Relaxed structures: I4/mcm TiSb2(112) on P63/mmc Re(0001)

1 cell of TiSb2(112) on 8 of Re(0001), with [11-1] along [11-20]; the film is strained by +0.9% and −0.6% in the plane and +0.2% along its normal. The learned potential PET-MAD placed the film on the substrate, for up to three pairs of terminations. DFT then relaxed up to 6 Å on each side of the interface, with the rest of the substrate held and the rest of the film rigid, and the same atoms of each slab alone.

The interface (48 Re, 20 Sb and 10 Ti atoms), relaxed in r2SCAN+rVV10:
78
Lattice="5.502 0 0 0 9.5297 0 0 0 38.4" pbc="T T F"
Re 0 1.589 7.162
Re 2.751 1.589 7.162
Re 1.375 3.972 7.162
Re 4.126 3.972 7.162
Re 0 6.354 7.162
Re 2.751 6.354 7.162
Re 1.375 8.736 7.162
Re 4.126 8.736 7.162
Re 1.376 0.795 9.28
Re 4.127 0.795 9.28
Re 0 3.177 9.28
Re 2.751 3.177 9.28
Re 1.376 5.56 9.28
Re 4.127 5.56 9.28
Re 0 7.942 9.28
Re 2.751 7.942 9.28
Re 0 1.588 11.541
Re 2.751 1.588 11.541
Re 1.376 3.971 11.541
Re 4.127 3.971 11.541
Re 0 6.353 11.541
Re 2.751 6.353 11.541
Re 1.376 8.736 11.541
Re 4.127 8.736 11.541
Re 1.377 0.803 13.692
Re 4.126 0.812 13.698
Re 0.004 3.181 13.701
Re 2.747 3.185 13.708
Re 1.371 5.567 13.687
Re 4.128 5.566 13.692
Re 0 7.944 13.695
Re 2.743 7.952 13.714
Re 0.015 1.583 16.043
Re 2.74 1.583 16.025
Re 1.367 3.977 16.023
Re 4.133 3.968 16.006
Re 0.007 6.34 16.015
Re 2.743 6.341 15.992
Re 1.361 8.744 16.019
Re 4.139 8.763 15.965
Re 2.812 7.93 18.018
Re 2.754 3.191 18.076
Re 5.495 3.182 18.125
Re 4.134 5.541 18.141
Re 5.406 7.932 18.117
Re 1.388 0.774 18.236
Re 4.13 0.822 18.157
Re 1.392 5.567 18.181
Sb 1.417 8.083 20.322
Sb 2.786 4.771 20.432
Sb 2.773 1.731 20.46
Ti 0.018 5.64 20.546
Ti 5.495 0.89 20.601
Sb 4.035 8.026 21.272
Sb 5.485 3.272 22.174
Ti 3.926 0.895 23.031
Ti 3.932 5.635 23.013
Sb 1.151 6.56 23.114
Sb 1.142 9.506 23.149
Sb 2.401 3.271 23.782
Sb 3.966 8.03 24.763
Ti 2.462 0.887 25.514
Sb 5.214 1.809 25.509
Sb 5.209 4.722 25.517
Ti 2.459 5.643 25.512
Sb 0.949 8.031 26.264
Sb 2.495 3.265 27.264
Ti 0.973 0.861 27.968
Ti 0.978 5.67 27.97
Sb 3.715 6.582 27.96
Sb 3.71 9.475 27.969
Sb 4.989 3.266 28.749
Sb 1.115 8.026 29.857
Ti 4.985 0.91 30.303
Ti 4.98 5.618 30.302
Sb 2.167 1.792 30.583
Sb 2.156 4.73 30.589
Sb 3.993 8.03 31.225

The strained slab of I4/mcm TiSb2(112) alone (20 Sb and 10 Ti atoms), relaxed in r2SCAN+rVV10:
30
Lattice="5.502 0 0 0 9.5297 0 0 0 25.6" pbc="T T F"
Sb 0.995 8.025 7.122
Sb 2.794 1.801 7.702
Sb 2.788 4.721 7.71
Ti 5.438 0.934 7.995
Ti 5.436 5.588 7.995
Sb 3.825 8.026 8.446
Sb 5.446 3.26 9.565
Ti 3.927 0.853 10.339
Ti 3.927 5.668 10.342
Sb 1.193 6.584 10.368
Sb 1.192 9.464 10.371
Sb 2.418 3.259 11.055
Sb 3.987 8.024 12.069
Ti 2.471 0.881 12.801
Sb 5.223 1.803 12.796
Sb 5.217 4.716 12.804
Ti 2.467 5.638 12.8
Sb 0.958 8.025 13.552
Sb 2.504 3.259 14.551
Sb 3.723 6.576 15.248
Ti 0.981 0.855 15.255
Ti 0.987 5.665 15.258
Sb 3.719 9.469 15.256
Sb 4.997 3.26 16.036
Sb 1.124 8.021 17.145
Ti 4.994 0.905 17.591
Ti 4.989 5.612 17.589
Sb 2.175 1.786 17.871
Sb 2.165 4.725 17.876
Sb 4.002 8.025 18.512

The interface (48 Re, 20 Sb and 10 Ti atoms), relaxed in r2SCAN+rVV10:
78
Lattice="5.502 0 0 0 9.5297 0 0 0 38.4" pbc="T T F"
Re 0 1.589 7.253
Re 2.751 1.589 7.253
Re 1.375 3.972 7.253
Re 4.126 3.972 7.253
Re 0 6.354 7.253
Re 2.751 6.354 7.253
Re 1.375 8.736 7.253
Re 4.126 8.736 7.253
Re 1.376 0.795 9.371
Re 4.127 0.795 9.371
Re 0 3.177 9.371
Re 2.751 3.177 9.371
Re 1.376 5.56 9.371
Re 4.127 5.56 9.371
Re 0 7.942 9.371
Re 2.751 7.942 9.371
Re 0 1.588 11.633
Re 2.751 1.588 11.633
Re 1.376 3.971 11.633
Re 4.127 3.971 11.633
Re 0 6.353 11.633
Re 2.751 6.353 11.633
Re 1.376 8.736 11.633
Re 4.127 8.736 11.633
Re 1.379 0.802 13.808
Re 4.125 0.804 13.805
Re 2.755 3.179 13.783
Re 5.5 3.177 13.784
Re 1.376 5.557 13.79
Re 4.123 5.563 13.787
Re 2.754 7.952 13.784
Re 5.501 7.951 13.784
Re 0.001 1.589 16.113
Re 2.768 1.599 16.15
Re 1.377 3.922 16.077
Re 4.136 3.984 16.119
Re 0.012 6.361 16.062
Re 2.756 6.376 16.068
Re 1.367 8.741 16.116
Re 4.122 8.747 16.137
Re 1.383 5.491 18.082
Re 4.13 5.594 18.135
Re 1.389 0.808 18.21
Re 4.2 0.795 18.249
Re 2.724 7.945 18.246
Re 2.764 3.222 18.314
Re 5.48 3.194 18.294
Re 5.486 7.931 18.255
Sb 1.301 6.564 20.403
Sb 2.677 1.636 20.503
Ti 0.976 9.161 20.649
Sb 4.032 4.544 20.69
Sb 3.971 7.943 20.717
Ti 1.208 3.883 21.087
Sb 5.064 1.537 21.993
Sb 0.833 6.064 23.226
Sb 2.2 9.44 23.527
Ti 4.947 8.566 23.565
Sb 2.173 2.837 23.671
Ti 4.898 3.75 23.666
Sb 3.432 6.17 24.352
Sb 4.951 1.38 25.364
Ti 3.424 3.767 26.114
Sb 0.674 4.689 26.109
Sb 0.668 7.602 26.117
Ti 3.42 8.523 26.112
Sb 1.914 1.381 26.856
Sb 3.476 6.145 27.847
Sb 4.655 2.811 28.606
Ti 1.929 3.735 28.569
Ti 1.932 8.558 28.574
Sb 4.66 9.474 28.597
Sb 0.487 6.146 29.304
Sb 1.651 1.376 30.444
Ti 0.522 3.822 30.856
Ti 0.518 8.464 30.859
Sb 3.205 4.629 31.186
Sb 3.194 7.657 31.192

The strained slab of I4/mcm TiSb2(112) alone (20 Sb and 10 Ti atoms), relaxed in r2SCAN+rVV10:
30
Lattice="5.502 0 0 0 9.5297 0 0 0 25.6" pbc="T T F"
Sb 0.609 6.13 7.175
Sb 1.909 1.365 7.671
Sb 3.634 4.635 8.514
Sb 3.634 7.624 8.515
Ti 0.824 3.779 8.587
Ti 0.824 8.48 8.587
Sb 4.762 1.365 9.033
Sb 0.863 6.129 10.291
Sb 2.17 2.808 10.974
Ti 4.901 3.719 11.025
Ti 4.902 8.539 11.026
Sb 2.17 9.45 10.975
Sb 3.411 6.129 11.777
Sb 4.966 1.364 12.715
Ti 3.439 3.751 13.465
Sb 0.689 4.672 13.46
Sb 0.683 7.586 13.468
Ti 3.436 8.507 13.464
Sb 1.929 1.365 14.207
Sb 3.491 6.129 15.198
Ti 1.944 3.718 15.92
Ti 1.947 8.541 15.925
Sb 4.675 9.458 15.948
Sb 4.671 2.794 15.958
Sb 0.502 6.129 16.655
Sb 1.666 1.359 17.795
Ti 0.537 3.805 18.207
Ti 0.533 8.447 18.21
Sb 3.22 4.613 18.538
Sb 3.209 7.64 18.544

The interface (48 Re, 20 Sb and 10 Ti atoms), relaxed in r2SCAN+rVV10:
78
Lattice="5.502 0 0 0 9.5297 0 0 0 38.4" pbc="T T F"
Re 0 1.589 6.607
Re 2.751 1.589 6.607
Re 1.375 3.972 6.607
Re 4.126 3.972 6.607
Re 0 6.354 6.607
Re 2.751 6.354 6.607
Re 1.375 8.736 6.607
Re 4.126 8.736 6.607
Re 1.376 0.795 8.725
Re 4.127 0.795 8.725
Re 0 3.177 8.725
Re 2.751 3.177 8.725
Re 1.376 5.56 8.725
Re 4.127 5.56 8.725
Re 0 7.942 8.725
Re 2.751 7.942 8.725
Re 0 1.588 10.987
Re 2.751 1.588 10.987
Re 1.376 3.971 10.987
Re 4.127 3.971 10.987
Re 0 6.353 10.987
Re 2.751 6.353 10.987
Re 1.376 8.736 10.987
Re 4.127 8.736 10.987
Re 1.38 0.8 13.139
Re 4.13 0.794 13.14
Re 5.501 3.192 13.14
Re 0.004 7.945 13.129
Re 2.755 7.947 13.134
Re 2.753 3.199 13.153
Re 1.378 5.57 13.165
Re 4.126 5.567 13.158
Re 0.01 1.62 15.407
Re 2.755 1.622 15.407
Re 1.365 8.725 15.402
Re 4.131 8.717 15.434
Re 1.367 3.976 15.494
Re 4.14 3.977 15.512
Re 2.758 6.349 15.488
Re 5.494 6.348 15.484
Re 4.142 0.818 17.442
Re 1.401 0.782 17.464
Re 1.383 5.55 17.546
Re 2.76 3.231 17.609
Re 4.116 5.573 17.634
Re 0.015 7.935 17.599
Re 2.721 7.964 17.585
Re 0.001 3.187 17.702
Ti 0.004 0.308 19.608
Sb 2.757 1.278 19.725
Sb 4.145 7.276 19.906
Sb 5.476 2.939 20.807
Ti 4.05 5.237 21.833
Sb 1.336 6.041 21.834
Ti 4.04 0.357 22.003
Sb 1.288 8.925 21.979
Sb 2.503 2.861 22.498
Sb 4.093 7.551 23.633
Ti 2.587 0.468 24.344
Sb 5.348 1.396 24.341
Sb 5.382 4.3 24.285
Ti 2.616 5.194 24.371
Sb 1.087 7.587 25.088
Sb 2.65 2.848 26.052
Ti 1.136 0.431 26.793
Ti 1.111 5.262 26.797
Sb 3.854 6.165 26.827
Sb 3.885 9.044 26.78
Sb 5.132 2.875 27.506
Sb 1.208 7.599 28.719
Ti 5.159 0.543 29.168
Sb 2.421 1.47 29.177
Sb 2.359 4.354 29.306
Ti 5.14 5.182 29.269
Sb 3.871 7.62 30.153
Sb 4.926 2.972 31.061
Ti 3.853 0.55 31.45
Sb 1.058 0.574 31.841

The strained slab of I4/mcm TiSb2(112) alone (20 Sb and 10 Ti atoms), relaxed in r2SCAN+rVV10:
30
Lattice="5.502 0 0 0 9.5297 0 0 0 25.6" pbc="T T F"
Sb 2.691 0.485 6.513
Ti 5.373 0.423 6.868
Sb 4.269 7.542 7.216
Sb 5.355 2.892 8.195
Ti 4.019 5.365 9.053
Sb 1.316 6.153 9.069
Ti 4.049 0.41 9.172
Sb 1.271 9.047 9.204
Sb 2.513 2.915 9.626
Sb 4.104 7.642 10.86
Sb 5.371 4.367 11.524
Ti 2.594 0.552 11.577
Sb 5.346 1.473 11.566
Ti 2.612 5.254 11.572
Sb 1.104 7.663 12.323
Sb 2.657 2.919 13.285
Ti 1.143 0.503 14.026
Ti 1.118 5.333 14.031
Sb 3.892 9.115 14.013
Sb 3.861 6.236 14.061
Sb 5.139 2.946 14.739
Sb 1.215 7.67 15.952
Ti 5.166 0.614 16.401
Sb 2.428 1.541 16.41
Sb 2.366 4.425 16.54
Ti 5.147 5.253 16.502
Sb 3.878 7.691 17.387
Sb 4.933 3.043 18.294
Ti 3.86 0.622 18.683
Sb 1.065 0.645 19.074
